Relaxed structures: Fm-3m Au(110) on P63mc InN(11-20)

6 cells of Au(110) on 2 of InN(11-20), with [1-10] along [0001]; the film is strained by −0.6% and −1.6% in the plane and +1.7% along its normal. The learned potential PET-MAD placed the film on the substrate, for up to three pairs of terminations. DFT then relaxed up to 6 Å on each side of the interface, with the rest of the substrate held and the rest of the film rigid, and the same atoms of each slab alone.

The interface (Au48In52N52), relaxed in r2SCAN+rVV10:
152
Lattice="5.723 0 0 0 12.2644 0 0 0 48" pbc="T T F"
N 0.712 1.997 7.204
N 3.573 4.13 7.207
N 0.712 8.13 7.204
N 3.573 10.263 7.207
In 2.737 2.245 7.454
In 5.599 3.882 7.457
In 2.737 8.377 7.454
In 5.599 10.014 7.457
In 0.01 0.993 8.957
N 3.57 1.031 9.002
N 0.709 5.1 9.002
In 2.872 5.137 8.959
In 0.01 7.125 8.957
N 3.57 7.163 9.002
N 0.709 11.232 9.002
In 2.872 11.269 8.959
N 0.695 2.032 10.758
In 2.865 2.053 10.796
In 0.003 4.077 10.796
N 3.556 4.099 10.759
N 0.695 8.164 10.758
In 2.865 8.185 10.796
In 0.003 10.209 10.796
N 3.556 10.231 10.759
In 0.011 1.022 12.537
N 3.566 1.022 12.537
N 0.705 5.11 12.537
In 2.872 5.11 12.537
In 0.011 7.154 12.537
N 3.566 7.154 12.537
N 0.705 11.242 12.537
In 2.872 11.242 12.537
N 0.705 2.044 14.308
In 2.872 2.044 14.308
In 0.011 4.088 14.308
N 3.566 4.088 14.308
N 0.705 8.176 14.308
In 2.872 8.176 14.308
In 0.011 10.22 14.308
N 3.566 10.22 14.308
In 0.011 1.022 16.078
N 3.566 1.022 16.078
N 0.705 5.11 16.078
In 2.872 5.11 16.078
In 0.011 7.154 16.078
N 3.566 7.154 16.078
N 0.705 11.242 16.078
In 2.872 11.242 16.078
N 0.705 2.044 17.848
In 2.872 2.044 17.848
In 0.011 4.088 17.848
N 3.566 4.088 17.848
N 0.705 8.176 17.848
In 2.872 8.176 17.848
In 0.011 10.22 17.848
N 3.566 10.22 17.848
In 0.011 1.022 19.618
N 3.566 1.022 19.618
N 0.705 5.11 19.618
In 2.872 5.11 19.618
In 0.011 7.154 19.618
N 3.566 7.154 19.618
N 0.705 11.242 19.618
In 2.872 11.242 19.618
N 0.705 2.044 21.389
In 2.872 2.044 21.389
In 0.011 4.088 21.389
N 3.566 4.088 21.389
N 0.705 8.176 21.389
In 2.872 8.176 21.389
In 0.011 10.22 21.389
N 3.566 10.22 21.389
In 0.011 1.022 23.159
N 3.566 1.022 23.159
N 0.705 5.11 23.159
In 2.872 5.11 23.159
In 0.011 7.154 23.159
N 3.566 7.154 23.159
N 0.705 11.242 23.159
In 2.872 11.242 23.159
N 0.712 2.094 24.889
In 2.874 2.1 24.903
In 0.009 4.128 24.939
In 2.871 8.137 24.939
In 0.013 10.165 24.904
N 3.573 10.171 24.89
N 3.565 4.146 24.967
N 0.704 8.119 24.967
In 0.002 0.984 26.59
N 3.58 1.033 26.623
N 0.718 11.233 26.623
In 2.864 11.282 26.59
N 0.723 5.11 26.765
In 2.892 5.107 26.8
In 0.03 7.159 26.801
N 3.585 7.157 26.766
N 0.74 1.855 28.392
In 0.048 3.879 28.38
N 3.639 3.883 28.402
N 0.778 8.384 28.402
In 2.91 8.387 28.38
N 3.601 10.412 28.393
In 2.879 1.893 28.481
In 0.018 10.374 28.482
Au 0.302 0.378 29.968
Au 3.164 11.889 29.968
Au 3.712 4.335 30.523
Au 0.85 7.938 30.525
Au 0.959 4.09 30.873
Au 3.819 8.181 30.873
Au 2.413 1.745 31.535
Au 5.274 10.525 31.538
Au 5.15 2.063 31.982
Au 2.289 10.208 31.984
Au 5.16 6.088 32.131
Au 2.298 6.183 32.131
Au 0.88 0.038 33.327
Au 3.742 12.235 33.328
Au 3.64 4.006 33.391
Au 0.778 8.265 33.391
Au 0.832 4.02 33.61
Au 3.693 8.251 33.611
Au 2.285 1.981 34.876
Au 5.106 1.988 34.916
Au 2.244 10.284 34.916
Au 5.147 10.291 34.876
Au 2.255 6.135 34.969
Au 5.117 6.137 34.969
Au 0.831 0.004 36.4
Au 3.693 0.004 36.4
Au 0.831 4.092 36.4
Au 3.693 4.092 36.4
Au 0.831 8.18 36.4
Au 3.693 8.18 36.4
Au 2.267 2.046 37.846
Au 5.128 2.046 37.846
Au 2.267 6.134 37.846
Au 5.128 6.134 37.846
Au 2.267 10.223 37.846
Au 5.128 10.223 37.846
Au 0.837 0 39.432
Au 3.698 0 39.432
Au 0.837 4.088 39.432
Au 3.698 4.088 39.432
Au 0.837 8.176 39.432
Au 3.698 8.176 39.432
Au 2.269 2.044 40.737
Au 5.131 2.044 40.737
Au 2.269 6.133 40.737
Au 5.131 6.133 40.737
Au 2.269 10.221 40.737
Au 5.131 10.221 40.737

The strained slab of Fm-3m Au(110) alone (Au48), relaxed in r2SCAN+rVV10:
48
Lattice="5.723 0 0 0 12.2644 0 0 0 24" pbc="T T F"
Au 0.851 0.005 6.976
Au 3.712 0.005 6.976
Au 0.851 4.093 6.976
Au 3.712 4.093 6.976
Au 0.851 8.181 6.976
Au 3.712 8.181 6.976
Au 2.281 2.049 8.265
Au 5.143 2.049 8.265
Au 2.281 6.138 8.265
Au 5.143 6.138 8.265
Au 2.281 10.226 8.265
Au 5.143 10.226 8.265
Au 0.848 0.006 9.833
Au 3.709 0.006 9.833
Au 0.848 4.094 9.833
Au 3.709 4.094 9.833
Au 0.848 8.182 9.833
Au 3.709 8.182 9.833
Au 2.278 2.05 11.265
Au 5.139 2.05 11.265
Au 2.278 6.138 11.265
Au 5.139 6.138 11.265
Au 2.278 10.226 11.265
Au 5.139 10.226 11.265
Au 0.847 0.006 12.754
Au 3.708 0.006 12.754
Au 0.847 4.094 12.754
Au 3.708 4.094 12.754
Au 0.847 8.182 12.754
Au 3.708 8.182 12.754
Au 2.282 2.048 14.199
Au 5.144 2.048 14.199
Au 2.282 6.136 14.199
Au 5.144 6.136 14.199
Au 2.282 10.225 14.199
Au 5.144 10.225 14.199
Au 0.852 0.002 15.785
Au 3.713 0.002 15.785
Au 0.852 4.09 15.785
Au 3.713 4.09 15.785
Au 0.852 8.178 15.785
Au 3.713 8.178 15.785
Au 2.285 2.046 17.09
Au 5.146 2.046 17.09
Au 2.285 6.135 17.09
Au 5.146 6.135 17.09
Au 2.285 10.223 17.09
Au 5.146 10.223 17.09
